Relaxed structures: Fm-3m NaF(100) on P42/mbc PdSe(001)

13 cells of NaF(100) on 1 of PdSe(001), with [05-1] along [100]; the film is strained by +0.5% and +0.5% in the plane and +0.1% along its normal. The learned potential PET-MAD placed the film on the substrate, for up to three pairs of terminations. DFT then relaxed up to 6 Å on each side of the interface, with the rest of the substrate held and the rest of the film rigid, and the same atoms of each slab alone.

The interface (104 F, 104 Na, 84 Pd and 84 Se atoms), relaxed in r2SCAN+rVV10:
376
Lattice="11.6486 0 0 0 11.6486 0 0 0 56" pbc="T T F"
Pd 10.362 0.346 7.157
Pd 1.305 11.258 7.171
Pd 8.45 2.613 7.523
Pd 3.193 8.982 7.535
Se 1.117 4.652 8.246
Se 2.097 1.542 8.317
Se 7.827 4.783 8.278
Se 3.822 6.82 8.299
Se 10.528 6.954 8.255
Se 9.543 10.087 8.319
Se 4.728 10.583 8.434
Se 6.909 1.041 8.459
Pd 10.295 4.548 8.513
Pd 1.351 7.054 8.528
Pd 4.485 1.405 8.627
Se 4.578 3.84 8.566
Se 7.072 7.784 8.564
Pd 7.15 10.222 8.609
Se 10.492 2.104 8.704
Se 1.147 9.497 8.712
Pd 2.668 4.202 10.113
Pd 8.984 7.452 10.115
Pd 8.55 1.649 10.214
Pd 6.356 4.334 10.197
Pd 5.296 7.303 10.205
Pd 3.091 9.992 10.206
Pd 0.622 1.546 10.284
Pd 11.021 10.093 10.284
Se 4.518 3.783 11.737
Se 7.135 7.867 11.738
Se 10.388 2.063 11.816
Se 1.26 9.584 11.816
Se 6.963 1.124 11.946
Pd 4.521 1.325 11.914
Se 1.119 4.692 11.917
Se 10.53 6.956 11.919
Pd 7.124 10.322 11.922
Se 4.683 10.523 11.936
Pd 10.325 4.515 11.959
Pd 1.322 7.13 11.957
Se 7.883 4.546 12.127
Se 3.765 7.102 12.13
Se 2.105 1.283 12.164
Se 9.54 10.367 12.166
Pd 10.135 0.525 13.698
Pd 7.484 2.697 13.698
Pd 1.66 3.127 13.698
Pd 4.311 5.299 13.698
Pd 7.338 6.35 13.698
Pd 9.989 8.522 13.698
Pd 4.165 8.951 13.698
Pd 1.513 11.123 13.698
Se 2.063 1.281 15.279
Se 7.888 4.544 15.279
Se 3.761 7.105 15.279
Se 9.585 10.368 15.279
Se 6.948 1.124 15.454
Pd 4.51 1.314 15.454
Pd 10.335 4.51 15.454
Se 1.124 4.7 15.454
Se 10.525 6.948 15.454
Pd 1.314 7.138 15.454
Pd 7.138 10.335 15.454
Se 4.7 10.525 15.454
Se 10.368 2.063 15.629
Se 4.544 3.761 15.629
Se 7.105 7.888 15.629
Se 1.281 9.585 15.629
Pd 0.525 1.513 17.211
Pd 8.522 1.66 17.211
Pd 2.697 4.165 17.211
Pd 6.35 4.311 17.211
Pd 5.299 7.338 17.211
Pd 8.951 7.484 17.211
Pd 3.127 9.989 17.211
Pd 11.123 10.135 17.211
Se 10.368 2.063 18.792
Se 4.544 3.761 18.792
Se 7.105 7.888 18.792
Se 1.281 9.585 18.792
Se 6.948 1.124 18.967
Pd 4.51 1.314 18.967
Pd 10.335 4.51 18.967
Se 1.124 4.7 18.967
Se 10.525 6.948 18.967
Pd 1.314 7.138 18.967
Pd 7.138 10.335 18.967
Se 4.7 10.525 18.967
Se 2.063 1.281 19.142
Se 7.888 4.544 19.142
Se 3.761 7.105 19.142
Se 9.585 10.368 19.142
Pd 10.135 0.525 20.723
Pd 7.484 2.697 20.723
Pd 1.66 3.127 20.723
Pd 4.311 5.299 20.723
Pd 7.338 6.35 20.723
Pd 9.989 8.522 20.723
Pd 4.165 8.951 20.723
Pd 1.513 11.123 20.723
Se 2.063 1.281 22.304
Se 7.888 4.544 22.304
Se 3.761 7.105 22.304
Se 9.585 10.368 22.304
Se 6.948 1.124 22.48
Pd 4.51 1.314 22.48
Pd 10.335 4.51 22.48
Se 1.124 4.7 22.48
Se 10.525 6.948 22.48
Pd 1.314 7.138 22.48
Pd 7.138 10.335 22.48
Se 4.7 10.525 22.48
Se 10.368 2.063 22.655
Se 4.544 3.761 22.655
Se 7.105 7.888 22.655
Se 1.281 9.585 22.655
Pd 0.525 1.513 24.236
Pd 8.522 1.66 24.236
Pd 2.697 4.165 24.236
Pd 6.35 4.311 24.236
Pd 5.299 7.338 24.236
Pd 8.951 7.484 24.236
Pd 3.127 9.989 24.236
Pd 11.123 10.135 24.236
Se 10.371 2.03 25.806
Se 4.533 3.757 25.794
Se 7.115 7.919 25.787
Se 1.273 9.614 25.809
Se 4.732 10.57 25.916
Se 6.969 1.149 26.037
Pd 4.519 1.343 26.004
Se 1.125 4.721 26.014
Se 10.492 6.929 26.05
Pd 1.276 7.166 26.004
Pd 7.154 10.346 25.99
Pd 10.337 4.474 26.066
Se 3.722 7.117 26.094
Se 2.068 1.367 26.197
Se 7.891 4.522 26.199
Se 9.582 10.269 26.2
Pd 4.139 8.998 27.609
Pd 10.178 0.452 27.694
Pd 4.01 5.242 27.684
Pd 7.586 6.475 27.71
Pd 1.516 11.166 27.706
Pd 7.399 2.72 27.836
Pd 1.677 3.221 27.852
Pd 9.973 8.455 27.874
Pd 4.483 1.556 29.244
Pd 10.472 4.473 29.227
Se 3.709 7.198 29.223
Se 4.548 10.711 29.31
Se 1.998 1.278 29.412
Se 7.842 4.621 29.384
Pd 1.284 7.158 29.387
Pd 7.106 10.374 29.404
Se 9.57 10.383 29.386
Se 10.775 1.99 29.451
Se 1.122 9.603 29.544
Se 6.918 1.167 29.721
Se 4.257 3.913 29.732
Se 1.179 4.731 29.722
Pd 5.754 5.868 29.724
Se 10.541 6.907 29.707
Se 7.296 7.929 29.736
Pd 8.729 2.618 30.468
Pd 5.137 8.655 30.621
Pd 2.863 10.284 30.995
F 1.479 9.626 32.72
Na 10.642 9.969 32.702
F 3.923 11.174 32.746
Na 4.388 1.905 32.785
Na 11.557 2.801 32.765
F 9.273 3.202 32.765
Na 2.584 4.556 32.798
Na 9.767 5.511 32.774
Na 0.815 7.221 32.752
Na 8.035 8.123 32.833
Na 6.236 10.858 32.83
Na 1.587 0.253 32.942
F 11.066 0.551 32.914
Na 8.841 0.905 32.91
F 2.157 2.349 32.903
Na 7.014 3.683 32.895
F 4.825 4.101 32.945
F 0.326 5.019 32.893
F 7.529 5.897 32.91
Na 5.296 6.281 32.891
F 3.051 6.756 32.947
F 10.271 7.753 32.917
F 5.764 8.581 32.942
F 8.411 10.36 32.898
F 6.606 1.429 32.961
Na 3.567 8.84 33.157
F 4.363 1.845 35.14
F 11.536 2.772 35.126
Na 9.309 3.227 35.123
Na 0.347 5.024 35.127
F 9.76 5.457 35.132
F 0.828 7.289 35.121
Na 10.228 7.707 35.138
F 10.688 9.955 35.116
Na 8.432 10.374 35.146
F 6.156 10.823 35.142
F 1.704 0.085 35.159
Na 11.082 0.544 35.164
F 8.85 0.983 35.174
Na 6.609 1.429 35.18
Na 2.135 2.353 35.159
F 7.071 3.669 35.174
Na 4.815 4.1 35.172
F 2.581 4.556 35.178
Na 7.531 5.908 35.158
F 5.278 6.365 35.178
Na 3.029 6.75 35.207
F 7.985 8.143 35.169
Na 5.778 8.584 35.218
Na 1.244 9.507 35.158
Na 3.937 11.287 35.17
F 3.497 9.043 35.266
Na 1.69 0.088 37.447
F 11.1 0.534 37.446
Na 8.858 0.985 37.445
Na 4.373 1.875 37.442
F 2.134 2.322 37.448
Na 11.543 2.78 37.428
F 9.309 3.222 37.438
Na 7.072 3.67 37.445
F 0.346 5.019 37.436
Na 9.758 5.461 37.428
Na 0.797 7.256 37.433
F 10.215 7.704 37.439
Na 7.98 8.144 37.449
F 1.242 9.498 37.447
Na 10.654 9.944 37.43
F 8.415 10.389 37.44
Na 6.176 10.837 37.444
F 6.613 1.426 37.454
F 4.825 4.111 37.452
Na 2.58 4.559 37.453
F 7.519 5.91 37.451
Na 5.28 6.35 37.453
F 3.035 6.798 37.468
F 5.736 8.596 37.469
Na 3.486 9.042 37.484
F 3.933 11.286 37.452
F 1.692 0.085 39.733
Na 11.101 0.533 39.733
F 8.861 0.981 39.733
Na 6.621 1.429 39.733
F 4.38 1.877 39.733
Na 2.14 2.325 39.733
F 11.549 2.773 39.733
Na 9.309 3.221 39.733
F 7.069 3.669 39.733
Na 4.828 4.117 39.733
F 2.588 4.565 39.733
Na 0.348 5.013 39.733
F 9.757 5.461 39.733
Na 7.517 5.909 39.733
F 5.276 6.357 39.733
Na 3.036 6.805 39.733
F 0.796 7.253 39.733
Na 10.205 7.701 39.733
F 7.965 8.149 39.733
Na 5.724 8.597 39.733
F 3.484 9.045 39.733
Na 1.244 9.493 39.733
F 10.653 9.941 39.733
Na 8.413 10.389 39.733
F 6.173 10.837 39.733
Na 3.932 11.285 39.733
Na 1.692 0.085 42.008
F 11.101 0.533 42.008
Na 8.861 0.981 42.008
F 6.621 1.429 42.008
Na 4.38 1.877 42.008
F 2.14 2.325 42.008
Na 11.549 2.773 42.008
F 9.309 3.221 42.008
Na 7.069 3.669 42.008
F 4.828 4.117 42.008
Na 2.588 4.565 42.008
F 0.348 5.013 42.008
Na 9.757 5.461 42.008
F 7.517 5.909 42.008
Na 5.276 6.357 42.008
F 3.036 6.805 42.008
Na 0.796 7.253 42.008
F 10.205 7.701 42.008
Na 7.965 8.149 42.008
F 5.724 8.597 42.008
Na 3.484 9.045 42.008
F 1.244 9.493 42.008
Na 10.653 9.941 42.008
F 8.413 10.389 42.008
Na 6.173 10.837 42.008
F 3.932 11.285 42.008
F 1.692 0.085 44.282
Na 11.101 0.533 44.282
F 8.861 0.981 44.282
Na 6.621 1.429 44.282
F 4.38 1.877 44.282
Na 2.14 2.325 44.282
F 11.549 2.773 44.282
Na 9.309 3.221 44.282
F 7.069 3.669 44.282
Na 4.828 4.117 44.282
F 2.588 4.565 44.282
Na 0.348 5.013 44.282
F 9.757 5.461 44.282
Na 7.517 5.909 44.282
F 5.276 6.357 44.282
Na 3.036 6.805 44.282
F 0.796 7.253 44.282
Na 10.205 7.701 44.282
F 7.965 8.149 44.282
Na 5.724 8.597 44.282
F 3.484 9.045 44.282
Na 1.244 9.493 44.282
F 10.653 9.941 44.282
Na 8.413 10.389 44.282
F 6.173 10.837 44.282
Na 3.932 11.285 44.282
Na 1.698 0.081 46.573
F 11.107 0.528 46.567
Na 8.866 0.977 46.573
F 6.627 1.425 46.567
Na 4.386 1.873 46.573
F 2.146 2.321 46.567
Na 11.554 2.769 46.573
F 9.315 3.217 46.567
Na 7.074 3.665 46.573
F 4.835 4.113 46.567
Na 2.594 4.561 46.573
F 0.354 5.009 46.567
Na 9.762 5.457 46.573
F 7.523 5.905 46.567
Na 5.282 6.353 46.573
F 3.043 6.801 46.567
Na 0.802 7.249 46.573
F 10.211 7.697 46.567
Na 7.97 8.145 46.573
F 5.731 8.593 46.567
Na 3.49 9.041 46.573
F 1.25 9.489 46.567
Na 10.658 9.937 46.573
F 8.419 10.385 46.567
Na 6.178 10.833 46.573
F 3.939 11.281 46.567
Na 11.1 0.534 48.845
Na 6.62 1.43 48.845
Na 2.14 2.326 48.845
Na 9.308 3.222 48.845
Na 4.828 4.118 48.845
Na 0.347 5.014 48.845
Na 7.516 5.91 48.845
Na 3.036 6.806 48.845
Na 10.204 7.702 48.845
Na 5.724 8.598 48.845
Na 1.244 9.494 48.845
Na 8.412 10.39 48.845
Na 3.932 11.286 48.845
F 1.692 0.085 48.879
F 8.861 0.981 48.879
F 4.381 1.877 48.879
F 11.549 2.773 48.879
F 7.069 3.669 48.879
F 2.588 4.565 48.879
F 9.757 5.461 48.879
F 5.277 6.357 48.879
F 0.796 7.253 48.879
F 7.965 8.149 48.879
F 3.485 9.045 48.879
F 10.653 9.941 48.879
F 6.173 10.837 48.879

The strained slab of Fm-3m NaF(100) alone (104 F and 104 Na atoms), relaxed in r2SCAN+rVV10:
208
Lattice="11.6486 0 0 0 11.6486 0 0 0 30.24" pbc="T T F"
Na 1.678 0.086 7.139
F 11.085 0.534 7.121
Na 8.844 0.983 7.139
F 6.605 1.431 7.121
Na 4.365 1.878 7.138
F 2.125 2.326 7.122
Na 11.533 2.773 7.136
F 9.293 3.223 7.12
Na 7.053 3.671 7.137
F 4.812 4.119 7.121
Na 2.573 4.567 7.139
F 0.333 5.014 7.121
Na 9.741 5.462 7.137
F 7.501 5.911 7.121
Na 5.261 6.359 7.136
F 3.021 6.808 7.122
Na 0.78 7.255 7.137
F 10.189 7.703 7.121
Na 7.949 8.15 7.139
F 5.709 8.599 7.121
Na 3.469 9.047 7.141
F 1.229 9.495 7.121
Na 10.637 9.942 7.137
F 8.397 10.391 7.122
Na 6.156 10.839 7.137
F 3.917 11.287 7.122
F 1.677 0.087 9.418
Na 11.085 0.535 9.414
F 8.845 0.984 9.418
Na 6.604 1.432 9.414
F 4.365 1.88 9.418
Na 2.125 2.327 9.414
F 11.533 2.776 9.417
Na 9.293 3.224 9.414
F 7.053 3.672 9.418
Na 4.812 4.121 9.415
F 2.572 4.568 9.418
Na 0.332 5.015 9.414
F 9.741 5.464 9.417
Na 7.5 5.912 9.414
F 5.261 6.361 9.417
Na 3.02 6.809 9.413
F 0.78 7.256 9.417
Na 10.19 7.704 9.415
F 7.949 8.152 9.418
Na 5.709 8.601 9.414
F 3.469 9.049 9.418
Na 1.228 9.496 9.414
F 10.637 9.944 9.418
Na 8.397 10.392 9.415
F 6.157 10.841 9.418
Na 3.917 11.289 9.415
Na 1.677 0.088 11.705
F 11.085 0.537 11.704
Na 8.845 0.985 11.705
F 6.605 1.433 11.704
Na 4.365 1.881 11.704
F 2.125 2.329 11.704
Na 11.534 2.776 11.704
F 9.293 3.225 11.704
Na 7.053 3.673 11.704
F 4.813 4.121 11.704
Na 2.572 4.569 11.704
F 0.333 5.017 11.704
Na 9.741 5.465 11.704
F 7.501 5.913 11.704
Na 5.261 6.361 11.704
F 3.021 6.809 11.704
Na 0.781 7.256 11.704
F 10.19 7.705 11.704
Na 7.949 8.153 11.705
F 5.709 8.601 11.704
Na 3.469 9.049 11.705
F 1.229 9.497 11.704
Na 10.637 9.945 11.704
F 8.397 10.393 11.704
Na 6.157 10.841 11.704
F 3.917 11.289 11.704
F 1.677 0.089 13.99
Na 11.086 0.537 13.99
F 8.845 0.985 13.99
Na 6.605 1.433 13.99
F 4.365 1.881 13.99
Na 2.125 2.329 13.99
F 11.534 2.777 13.99
Na 9.293 3.225 13.99
F 7.053 3.674 13.99
Na 4.813 4.122 13.99
F 2.573 4.569 13.99
Na 0.333 5.018 13.99
F 9.742 5.466 13.99
Na 7.501 5.914 13.99
F 5.261 6.362 13.99
Na 3.021 6.81 13.99
F 0.781 7.258 13.99
Na 10.19 7.706 13.99
F 7.949 8.154 13.99
Na 5.709 8.602 13.99
F 3.469 9.05 13.99
Na 1.229 9.498 13.99
F 10.638 9.946 13.99
Na 8.398 10.394 13.99
F 6.157 10.842 13.99
Na 3.917 11.29 13.99
Na 1.677 0.089 16.265
F 11.086 0.537 16.265
Na 8.845 0.985 16.265
F 6.605 1.433 16.265
Na 4.365 1.881 16.265
F 2.125 2.329 16.265
Na 11.534 2.777 16.265
F 9.293 3.225 16.265
Na 7.053 3.674 16.265
F 4.813 4.122 16.265
Na 2.573 4.569 16.265
F 0.333 5.018 16.265
Na 9.742 5.466 16.265
F 7.501 5.914 16.265
Na 5.261 6.362 16.265
F 3.021 6.81 16.265
Na 0.781 7.258 16.265
F 10.19 7.706 16.265
Na 7.949 8.154 16.265
F 5.709 8.602 16.265
Na 3.469 9.05 16.265
F 1.229 9.498 16.265
Na 10.638 9.946 16.265
F 8.398 10.394 16.265
Na 6.157 10.842 16.265
F 3.917 11.29 16.265
F 1.677 0.089 18.539
Na 11.086 0.537 18.539
F 8.845 0.985 18.539
Na 6.605 1.433 18.539
F 4.365 1.881 18.539
Na 2.125 2.329 18.539
F 11.534 2.777 18.539
Na 9.293 3.225 18.539
F 7.053 3.674 18.539
Na 4.813 4.122 18.539
F 2.573 4.569 18.539
Na 0.333 5.018 18.539
F 9.742 5.466 18.539
Na 7.501 5.914 18.539
F 5.261 6.362 18.539
Na 3.021 6.81 18.539
F 0.781 7.258 18.539
Na 10.19 7.706 18.539
F 7.949 8.154 18.539
Na 5.709 8.602 18.539
F 3.469 9.05 18.539
Na 1.229 9.498 18.539
F 10.638 9.946 18.539
Na 8.398 10.394 18.539
F 6.157 10.842 18.539
Na 3.917 11.29 18.539
Na 1.683 0.086 20.83
F 11.092 0.533 20.824
Na 8.851 0.982 20.83
F 6.612 1.429 20.824
Na 4.371 1.878 20.83
F 2.131 2.325 20.824
Na 11.539 2.774 20.83
F 9.3 3.221 20.824
Na 7.059 3.67 20.83
F 4.819 4.117 20.824
Na 2.579 4.566 20.83
F 0.339 5.013 20.824
Na 9.747 5.462 20.83
F 7.508 5.91 20.824
Na 5.267 6.358 20.83
F 3.027 6.806 20.824
Na 0.787 7.254 20.83
F 10.196 7.702 20.824
Na 7.955 8.15 20.83
F 5.715 8.598 20.824
Na 3.475 9.046 20.83
F 1.235 9.494 20.824
Na 10.643 9.942 20.83
F 8.404 10.39 20.824
Na 6.163 10.838 20.83
F 3.923 11.286 20.824
F 1.677 0.089 23.135
Na 11.085 0.538 23.102
F 8.846 0.986 23.135
Na 6.605 1.435 23.102
F 4.365 1.882 23.135
Na 2.124 2.33 23.102
F 11.534 2.778 23.135
Na 9.293 3.227 23.102
F 7.054 3.674 23.135
Na 4.813 4.123 23.102
F 2.573 4.57 23.135
Na 0.332 5.019 23.102
F 9.742 5.466 23.135
Na 7.501 5.915 23.102
F 5.262 6.362 23.135
Na 3.021 6.811 23.102
F 0.781 7.258 23.135
Na 10.189 7.707 23.102
F 7.95 8.154 23.135
Na 5.709 8.603 23.102
F 3.47 9.05 23.135
Na 1.228 9.499 23.102
F 10.638 9.946 23.135
Na 8.397 10.395 23.102
F 6.158 10.842 23.135
Na 3.917 11.291 23.102
